Trigonal Rb2KAt3 from first principles

The starting structure is a guess, made by putting other elements into another crystal's structure, with its cell estimated from like compounds, by learned potentials and a fit to DFT's volumes.

Our DFT code relaxed the cell in r2SCAN, with our DFT code's soft PAW datasets, plane waves to 620 eV, Gaussian smearing of 0.02 eV. That geometry also served for the hybrid HSE06 (our DFT code). A copy was also relaxed with PBEsol (VASP).

Computing times, on virtual CPUs of a shared AMD EPYC server
Method | k-points | One run
r2SCAN (our DFT code) | 6×6×2 | 49 s on 1 CPU
PBEsol (VASP) | 6×6×2 | not given
r2SCAN+SOC (our DFT code) | 6×6×2 | 42 s on 2 CPUs
TM (VASP) | 6×6×2 | not given
HSE06 (our DFT code) | 3×3×1 | 42 s on 1 CPU
DD-r2SCANH (VASP) | 3×3×1 | not given
One run is the wall time to compute the 6-atom cell from scratch, at fixed geometry with those k-points, plus any analysis of its bands, orbitals and charges, which differs between methods. One run of DD-r2SCANH (VASP) leaves out the run for its permittivity.

Spin-orbit coupling splits the 6p bands of At by 2 eV or more, so the gaps, masses and densities of states of a method without it are rough.

The crystal is trigonal (P-3m1). Its primitive cell in POSCAR format:
Rb2KAt3
1.0
5.284 0 0
-2.642 4.5761 0
0 0 12.9697
K Rb At
1 2 3
Direct
0 0 0
0.3333 0.6667 0.3286
0.6667 0.3333 0.6714
0 0 0.5
0.3333 0.6667 0.8432
0.6667 0.3333 0.1568

K has 6 At at 3.67 Å; Rb has 6 At at 3.78 Å.

At 0 K, r2SCAN finds no imaginary vibration at the zone centre, though the machine-learned potential PET-MAD-S 1.6 finds a vibration that is very soft or unstable.

Property | r2SCAN | HSE06 | PBEsol
Band gap (eV) | 3.57 | 3.88 | 2.92
Formation energy (eV/atom) | −1.750 | n/a | −1.439
Volume per atom (Å³) | 52.27 | n/a | 50.13
Mean static permittivity | 5.2 | n/a | 5.6
Bulk modulus (GPa) | n/a | n/a | 10
Harmonic-mean electron mass (m_e) | 0.287 | n/a | 0.262

In r2SCAN the gap is direct; the valence edge is mainly At p; the conduction edge is mainly Rb s and K s. The hybrid DD-r2SCANH in the program VASP disagrees on the band gap, giving 5.36 eV.